Relaxed structures from a DFT study of S on As's site at the As core of the perfect 60° dislocation in GaAs (F-43m)

They can include metastable forms and reference structures, such as a clean host or a free molecule. Learned potentials proposed many of the starting structures, and made any amorphous part.

The defect in the dipole's cell (As287Ga288S, charge -1), relaxed in r2SCAN:
576
Lattice="18.9511 -19.7375 -0.8986 22.6495 19.7375 0.508 0 0 16.0337" pbc="T T T"
As 24.837 -0.44 -0.225
As 23.03 -3.721 0.027
Ga 18.341 -2.889 0.026
Ga 25.331 -2.877 0.021
Ga 23.19 -6.185 0.149
As 16.1 -3.752 0.135
As 20.651 -16.877 0.207
Ga 23.042 -16.062 0.211
As 23.197 -13.587 0.234
Ga 25.559 -12.79 0.245
As 25.613 -10.294 0.228
Ga 20.936 -9.466 0.23
As 20.884 -7.005 0.178
As 27.959 -6.924 0.202
As 30.337 -3.44 0.189
Ga 16.128 -16.036 0.27
As 16.279 -13.581 0.333
Ga 18.589 -12.753 0.271
As 18.631 -10.298 0.279
Ga 27.952 -9.442 0.256
Ga 16.27 -6.191 0.252
Ga 30.3 -5.998 0.268
Ga 14.066 -9.451 0.41
As 14.001 -7.023 0.434
As 11.783 -10.267 0.525
Ga 11.633 -2.966 0.477
Ga 32.871 -2.74 0.494
As 11.091 -0.598 0.485
Ga 9.461 -6.339 0.644
As 7.154 -7.045 0.728
As 40.406 -0.443 0.659
As 33.497 -0.317 0.741
Ga 35.907 0.449 0.694
As 9.456 -3.95 0.762
As 36.462 2.873 0.839
Ga 5.132 -2.871 0.865
As 5.531 -0.437 1.008
Ga 7.909 0.28 1.008
Ga 1.181 0.427 1.048
Ga 32.142 3.978 1.011
Ga 34.447 7.062 0.968
As 8.806 2.656 1.126
As 29.906 3.118 1.145
As 32.135 6.368 1.064
Ga 11.376 3.418 1.241
As 11.316 5.983 1.235
Ga 27.565 7.08 1.239
Ga 29.816 10.288 1.165
Ga 13.655 6.91 1.317
As 13.657 9.436 1.267
As 27.524 9.498 1.257
Ga 16.001 10.266 1.342
Ga 22.972 10.277 1.348
As 16.057 12.755 1.35
Ga 25.317 13.584 1.336
Ga 25.451 3.742 1.409
As 18.416 6.149 1.4
As 25.319 6.187 1.35
Ga 20.718 6.979 1.398
As 20.67 9.44 1.372
As 23.015 12.731 1.376
Ga 18.416 13.554 1.393
As 25.468 16.03 1.41
As 14.47 -0.537 1.539
As 16.279 2.829 1.45
As 23.219 2.856 1.5
Ga 18.575 3.681 1.483
As 18.604 16.019 1.454
Ga 20.977 16.859 1.461
Ga 16.705 0.377 1.687
Ga 23.635 0.417 1.734
As 21.386 -0.449 1.757
As 28.282 -0.359 1.771
As 19.533 -3.725 2.047
Ga 21.807 -2.891 1.999
As 26.612 -3.663 2.069
Ga 14.942 -2.914 2.129
Ga 28.953 -2.774 2.123
Ga 30.271 0.911 2.066
Ga 19.548 -16.04 2.223
Ga 22.05 -12.754 2.238
As 22.101 -10.286 2.233
Ga 24.431 -9.47 2.224
As 17.429 -7.02 2.248
As 24.397 -6.991 2.168
Ga 19.708 -6.179 2.174
Ga 26.72 -6.145 2.187
As 17.204 -16.888 2.259
As 19.718 -13.579 2.265
As 29.116 -10.307 2.276
Ga 17.491 -9.464 2.287
As 31.475 -6.889 2.304
Ga 15.185 -12.722 2.351
As 15.202 -10.286 2.388
Ga 12.859 -6.2 2.459
Ga 33.851 -6.124 2.451
As 12.731 -3.771 2.482
As 34.007 -3.638 2.504
Ga 10.639 -9.487 2.553
As 10.609 -7.082 2.619
Ga 36.441 -2.863 2.567
Ga 6.048 -6.209 2.749
As 36.957 -0.431 2.686
Ga 39.341 0.417 2.675
Ga 8.368 -3.068 2.773
Ga 32.57 0.736 2.79
As 6.083 -3.794 2.863
Ga 35.466 3.799 2.864
As 35.541 6.223 2.948
S 8.379 -0.759 2.993
As 2.247 -0.433 3.04
As 33.175 3.091 2.983
As 5.218 2.807 3.106
Ga 7.657 3.58 3.098
Ga 31.001 7.131 3.091
As 30.969 9.533 3.15
Ga 4.66 0.349 3.154
Ga 28.764 3.914 3.167
As 7.77 6.084 3.15
As 28.723 6.322 3.227
Ga 10.135 6.91 3.197
Ga 12.49 10.316 3.249
As 12.734 2.765 3.292
As 14.907 6.148 3.346
As 24.11 9.45 3.346
Ga 26.389 10.302 3.277
As 26.405 12.73 3.326
As 26.604 2.916 3.421
Ga 15.044 3.67 3.406
As 21.888 6.156 3.409
Ga 17.229 6.979 3.39
Ga 24.164 7.004 3.359
As 17.187 9.453 3.356
Ga 19.513 10.267 3.376
As 19.565 12.73 3.395
Ga 21.892 13.561 3.392
Ga 24.406 16.881 3.438
Ga 13.427 0.343 3.51
As 19.78 2.852 3.518
Ga 22.049 3.7 3.49
As 22.073 16.016 3.455
Ga 20.186 0.404 3.719
Ga 27.051 0.499 3.723
As 17.933 -0.447 3.751
As 24.835 -0.436 3.784
As 23.027 -3.718 4.033
Ga 18.355 -2.884 4.033
Ga 25.328 -2.875 4.029
As 16.12 -3.757 4.138
As 20.657 -16.881 4.214
Ga 23.05 -16.054 4.204
As 23.199 -13.581 4.239
Ga 25.563 -12.791 4.248
As 25.614 -10.295 4.236
Ga 20.936 -9.465 4.235
As 20.883 -7.004 4.183
As 27.96 -6.927 4.215
Ga 23.189 -6.183 4.156
As 30.336 -3.44 4.198
Ga 16.128 -16.036 4.276
As 16.279 -13.58 4.339
Ga 18.588 -12.75 4.275
As 18.631 -10.294 4.284
Ga 27.955 -9.448 4.273
Ga 16.281 -6.193 4.253
Ga 30.299 -5.998 4.279
Ga 14.072 -9.461 4.406
As 14.015 -7.037 4.422
As 11.786 -10.268 4.528
Ga 11.665 -2.92 4.548
Ga 32.871 -2.739 4.503
Ga 9.472 -6.262 4.631
As 11.498 -0.478 4.609
As 7.17 -7.01 4.732
As 9.459 -3.849 4.744
As 40.406 -0.442 4.671
As 33.496 -0.317 4.749
Ga 35.906 0.449 4.702
As 36.462 2.873 4.847
Ga 5.084 -2.812 4.886
Ga 9.262 0.356 4.87
Ga 32.142 3.978 5.018
Ga 34.446 7.062 4.974
As 5.826 -0.521 5.071
Ga 1.184 0.419 5.051
As 8.977 2.799 5.07
As 32.135 6.368 5.071
As 29.905 3.118 5.153
Ga 11.413 3.619 5.213
As 11.342 6.107 5.219
Ga 27.57 7.091 5.249
Ga 29.827 10.315 5.175
Ga 13.685 6.952 5.327
As 13.671 9.463 5.278
As 27.534 9.512 5.265
Ga 25.311 13.574 5.349
Ga 25.452 3.747 5.419
As 18.416 6.156 5.412
As 25.323 6.193 5.36
Ga 20.718 6.982 5.41
As 20.667 9.441 5.382
Ga 16.011 10.279 5.354
Ga 22.969 10.275 5.358
As 23.011 12.726 5.388
As 16.063 12.765 5.361
Ga 18.421 13.558 5.404
As 25.456 16.011 5.427
As 16.291 2.83 5.462
As 23.22 2.859 5.512
Ga 18.578 3.693 5.5
As 18.608 16.021 5.466
Ga 20.982 16.86 5.473
As 14.637 -0.522 5.627
Ga 23.633 0.419 5.746
As 21.383 -0.447 5.775
As 28.28 -0.358 5.779
Ga 16.819 0.399 5.77
Ga 21.808 -2.889 6.01
As 19.537 -3.726 6.056
As 26.609 -3.662 6.077
Ga 14.987 -2.917 6.144
Ga 28.95 -2.774 6.131
Ga 30.268 0.911 6.075
Ga 19.548 -16.036 6.222
Ga 22.05 -12.751 6.242
As 22.1 -10.283 6.24
Ga 24.43 -9.47 6.231
As 24.395 -6.991 6.175
Ga 19.708 -6.18 6.181
Ga 26.718 -6.144 6.196
As 17.204 -16.886 6.267
As 19.717 -13.576 6.27
As 29.119 -10.321 6.298
Ga 17.491 -9.463 6.293
As 17.43 -7.02 6.256
As 31.474 -6.891 6.315
Ga 15.185 -12.721 6.357
As 15.202 -10.286 6.393
Ga 10.636 -9.474 6.545
Ga 12.884 -6.245 6.453
Ga 33.85 -6.124 6.461
As 12.792 -3.833 6.472
As 34.006 -3.638 6.514
As 10.607 -7.067 6.602
Ga 36.44 -2.862 6.577
As 36.957 -0.43 6.696
Ga 12.603 0.224 6.733
Ga 39.341 0.419 6.684
Ga 6.07 -6.196 6.767
As 6.126 -3.775 6.843
Ga 8.417 -3.047 6.81
Ga 32.567 0.737 6.796
Ga 35.465 3.799 6.871
Ga 4.65 0.343 6.977
As 33.175 3.091 6.99
As 35.542 6.223 6.954
As 9.061 -0.701 7.109
As 2.241 -0.437 7.052
As 5.228 2.798 7.084
Ga 7.681 3.545 7.099
As 7.78 6.062 7.139
Ga 31.002 7.131 7.097
As 12.609 2.71 7.191
Ga 28.765 3.914 7.174
As 28.724 6.321 7.235
Ga 10.145 6.887 7.231
As 30.969 9.534 7.155
Ga 12.489 10.314 7.263
Ga 26.395 10.309 7.287
As 26.422 12.74 7.335
As 26.604 2.915 7.43
Ga 14.974 3.566 7.409
As 14.872 6.079 7.353
As 21.889 6.158 7.418
Ga 17.196 6.941 7.402
Ga 24.165 7.007 7.368
As 17.173 9.426 7.367
As 24.115 9.454 7.354
Ga 19.501 10.252 7.387
As 19.559 12.719 7.406
Ga 21.887 13.555 7.403
Ga 24.404 16.878 7.446
As 19.781 2.848 7.53
Ga 22.048 3.702 7.501
As 22.072 16.011 7.471
Ga 27.05 0.498 7.732
As 17.97 -0.454 7.816
As 24.834 -0.437 7.795
Ga 20.208 0.404 7.76
As 23.027 -3.719 8.044
Ga 18.355 -2.897 8.046
Ga 25.328 -2.875 8.039
As 20.658 -16.875 8.215
Ga 23.054 -16.059 8.187
As 23.201 -13.585 8.239
Ga 25.568 -12.803 8.243
As 25.615 -10.302 8.239
Ga 20.934 -9.462 8.242
As 20.881 -7.002 8.194
As 27.958 -6.929 8.224
Ga 23.188 -6.184 8.166
As 16.122 -3.765 8.173
As 30.334 -3.441 8.206
Ga 16.126 -16.032 8.282
As 16.278 -13.577 8.347
Ga 18.587 -12.746 8.281
As 18.628 -10.292 8.292
Ga 27.954 -9.449 8.283
Ga 16.284 -6.194 8.265
Ga 30.297 -5.999 8.288
Ga 14.073 -9.47 8.416
As 14.021 -7.051 8.436
As 11.782 -10.263 8.525
Ga 11.679 -2.992 8.49
Ga 32.867 -2.739 8.511
As 11.172 -0.618 8.451
Ga 9.473 -6.334 8.648
As 7.165 -7.041 8.743
As 40.406 -0.442 8.681
Ga 35.899 0.452 8.708
As 9.48 -3.95 8.753
As 33.491 -0.317 8.756
Ga 5.169 -2.866 8.885
As 36.461 2.875 8.855
Ga 32.142 3.977 9.025
Ga 34.444 7.066 8.976
As 5.688 -0.443 9.054
Ga 1.184 0.429 9.053
Ga 8.102 0.355 9.074
As 8.825 2.741 9.145
As 32.135 6.367 9.077
As 29.906 3.116 9.16
Ga 11.365 3.399 9.232
As 11.321 5.97 9.242
Ga 29.818 10.292 9.185
Ga 13.651 6.9 9.329
Ga 27.566 7.081 9.258
As 13.656 9.428 9.284
As 27.526 9.499 9.274
Ga 25.451 3.743 9.428
As 18.401 6.128 9.418
As 25.319 6.188 9.368
Ga 20.704 6.968 9.416
As 20.665 9.432 9.39
Ga 15.998 10.26 9.36
Ga 22.97 10.275 9.365
As 23.021 12.731 9.395
As 16.056 12.751 9.369
Ga 18.414 13.551 9.412
Ga 25.326 13.586 9.355
As 25.493 16.035 9.431
As 14.439 -0.651 9.502
As 16.239 2.777 9.468
As 23.22 2.855 9.521
Ga 18.535 3.654 9.498
As 18.604 16.017 9.475
Ga 20.977 16.859 9.483
Ga 16.624 0.306 9.736
As 21.397 -0.451 9.8
As 28.281 -0.36 9.787
Ga 23.642 0.417 9.765
Ga 21.809 -2.895 10.024
As 19.536 -3.729 10.074
As 26.609 -3.664 10.086
Ga 28.95 -2.775 10.14
Ga 30.27 0.91 10.084
Ga 19.546 -16.03 10.225
Ga 22.05 -12.75 10.245
As 22.099 -10.283 10.246
Ga 24.432 -9.477 10.237
As 24.396 -6.996 10.183
Ga 19.707 -6.181 10.196
Ga 26.718 -6.146 10.205
Ga 14.975 -2.911 10.19
As 17.201 -16.883 10.272
As 19.715 -13.571 10.277
As 29.12 -10.336 10.3
Ga 17.49 -9.465 10.305
As 17.428 -7.023 10.27
As 31.472 -6.899 10.321
Ga 15.185 -12.722 10.368
As 15.2 -10.288 10.407
Ga 12.871 -6.258 10.46
Ga 33.846 -6.129 10.467
As 12.777 -3.856 10.467
As 34.001 -3.641 10.521
Ga 10.638 -9.506 10.56
As 10.61 -7.11 10.621
Ga 36.433 -2.863 10.583
As 36.946 -0.43 10.7
Ga 39.325 0.423 10.683
Ga 6.072 -6.206 10.771
Ga 8.46 -3.089 10.806
Ga 32.568 0.737 10.806
As 6.156 -3.778 10.869
Ga 35.465 3.803 10.878
As 33.176 3.092 10.998
As 35.539 6.228 10.961
As 9.052 -0.723 11.101
As 2.259 -0.423 11.051
Ga 4.65 0.418 11.067
As 5.206 2.848 11.11
Ga 7.649 3.609 11.144
Ga 30.999 7.12 11.106
Ga 28.765 3.907 11.183
As 7.765 6.099 11.167
As 28.722 6.313 11.244
Ga 10.148 6.865 11.228
As 30.966 9.52 11.165
As 12.672 2.647 11.281
Ga 12.486 10.303 11.267
Ga 26.393 10.306 11.294
As 26.423 12.739 11.342
Ga 13.198 0.148 11.399
As 26.605 2.911 11.437
Ga 14.977 3.607 11.414
As 14.877 6.1 11.359
As 21.882 6.151 11.425
Ga 17.202 6.949 11.406
Ga 24.16 7.003 11.375
As 17.176 9.43 11.373
As 24.112 9.451 11.362
Ga 19.504 10.255 11.393
As 19.564 12.722 11.412
Ga 21.894 13.559 11.408
Ga 24.423 16.882 11.448
As 19.764 2.841 11.531
Ga 22.036 3.694 11.504
As 22.084 16.016 11.473
Ga 27.056 0.496 11.743
As 17.911 -0.466 11.776
As 24.842 -0.44 11.807
Ga 20.163 0.395 11.751
Ga 25.33 -2.878 12.049
As 23.03 -3.724 12.054
Ga 18.347 -2.894 12.061
As 20.641 -16.87 12.224
Ga 23.024 -16.034 12.214
As 20.882 -7.007 12.205
As 27.959 -6.935 12.23
Ga 23.189 -6.188 12.175
As 16.121 -3.786 12.181
As 30.335 -3.444 12.214
Ga 16.128 -16.032 12.293
As 23.193 -13.568 12.253
Ga 25.561 -12.788 12.272
Ga 18.587 -12.749 12.293
As 18.628 -10.294 12.304
As 25.612 -10.294 12.255
Ga 20.935 -9.469 12.254
Ga 27.957 -9.458 12.288
Ga 16.277 -6.213 12.284
Ga 30.298 -6.003 12.294
As 16.277 -13.576 12.359
Ga 14.069 -9.47 12.431
As 11.152 -0.632 12.41
As 11.782 -10.273 12.546
As 14.009 -7.051 12.451
Ga 11.646 -3.012 12.473
Ga 32.867 -2.74 12.519
Ga 9.472 -6.361 12.655
As 40.391 -0.44 12.674
Ga 35.902 0.453 12.719
As 7.16 -7.049 12.751
As 9.467 -3.98 12.773
As 33.492 -0.317 12.766
Ga 5.161 -2.865 12.896
As 36.461 2.877 12.863
Ga 1.156 0.436 13.041
Ga 32.143 3.974 13.035
Ga 34.446 7.058 12.991
As 5.695 -0.449 13.082
Ga 8.136 0.319 13.096
As 8.826 2.731 13.147
As 32.135 6.363 13.088
As 29.907 3.114 13.17
Ga 11.367 3.422 13.243
Ga 29.815 10.283 13.191
As 11.32 5.981 13.254
Ga 13.653 6.904 13.339
Ga 27.564 7.077 13.265
As 13.656 9.43 13.293
As 27.523 9.495 13.282
Ga 25.449 3.739 13.433
As 18.405 6.138 13.426
As 25.317 6.184 13.375
Ga 20.709 6.973 13.424
As 20.667 9.436 13.397
Ga 15.999 10.26 13.367
Ga 22.971 10.276 13.373
As 23.021 12.732 13.402
As 16.056 12.751 13.375
Ga 18.414 13.551 13.417
Ga 25.327 13.584 13.362
As 25.491 16.033 13.439
As 16.251 2.815 13.474
As 23.216 2.853 13.523
Ga 18.552 3.669 13.509
As 18.603 16.017 13.478
Ga 20.976 16.859 13.482
As 14.431 -0.563 13.608
Ga 16.665 0.363 13.72
As 21.383 -0.454 13.788
As 28.285 -0.361 13.798
Ga 23.632 0.414 13.763
Ga 21.807 -2.896 14.03
As 19.534 -3.731 14.081
As 26.612 -3.664 14.093
Ga 14.932 -2.935 14.146
Ga 28.953 -2.776 14.148
Ga 30.272 0.909 14.096
Ga 19.545 -16.035 14.245
As 24.396 -6.992 14.193
Ga 19.707 -6.184 14.203
Ga 26.719 -6.145 14.21
As 17.202 -16.886 14.284
As 19.715 -13.576 14.289
Ga 22.048 -12.754 14.267
As 22.099 -10.286 14.26
As 29.119 -10.336 14.311
Ga 17.49 -9.468 14.319
Ga 24.429 -9.47 14.25
As 17.428 -7.026 14.286
As 31.473 -6.897 14.329
Ga 15.184 -12.719 14.381
As 15.197 -10.283 14.423
Ga 12.864 -6.24 14.473
Ga 33.848 -6.127 14.474
As 12.734 -3.828 14.481
As 34.004 -3.64 14.528
Ga 10.637 -9.5 14.576
As 10.604 -7.101 14.644
Ga 36.438 -2.862 14.59
As 36.956 -0.43 14.709
Ga 39.34 0.42 14.698
Ga 6.071 -6.207 14.778
Ga 8.454 -3.09 14.813
Ga 32.57 0.737 14.817
As 6.15 -3.779 14.878
Ga 35.467 3.8 14.89
As 2.197 -0.424 15.038
Ga 4.551 0.432 15.033
As 33.176 3.092 15.009
As 35.541 6.224 14.975
As 9.036 -0.727 15.147
As 5.191 2.845 15.111
Ga 31 7.121 15.115
Ga 7.652 3.579 15.156
Ga 28.764 3.908 15.19
As 7.764 6.079 15.182
Ga 10.142 6.864 15.241
As 30.966 9.521 15.173
As 12.671 2.693 15.301
As 28.721 6.314 15.252
Ga 12.486 10.306 15.275
Ga 26.394 10.306 15.302
As 26.603 2.912 15.444
Ga 14.996 3.619 15.436
As 14.881 6.108 15.37
As 21.888 6.155 15.432
Ga 17.208 6.955 15.416
Ga 24.164 7.005 15.383
As 17.177 9.435 15.381
As 24.113 9.453 15.37
Ga 19.505 10.257 15.401
As 19.561 12.723 15.419
As 26.421 12.74 15.352
Ga 21.889 13.558 15.414
Ga 13.098 0.217 15.47
As 19.778 2.848 15.538
Ga 22.047 3.698 15.511
As 22.071 16.015 15.476
Ga 24.405 16.877 15.452
Ga 20.176 0.401 15.746
Ga 27.053 0.496 15.748
As 17.92 -0.455 15.765
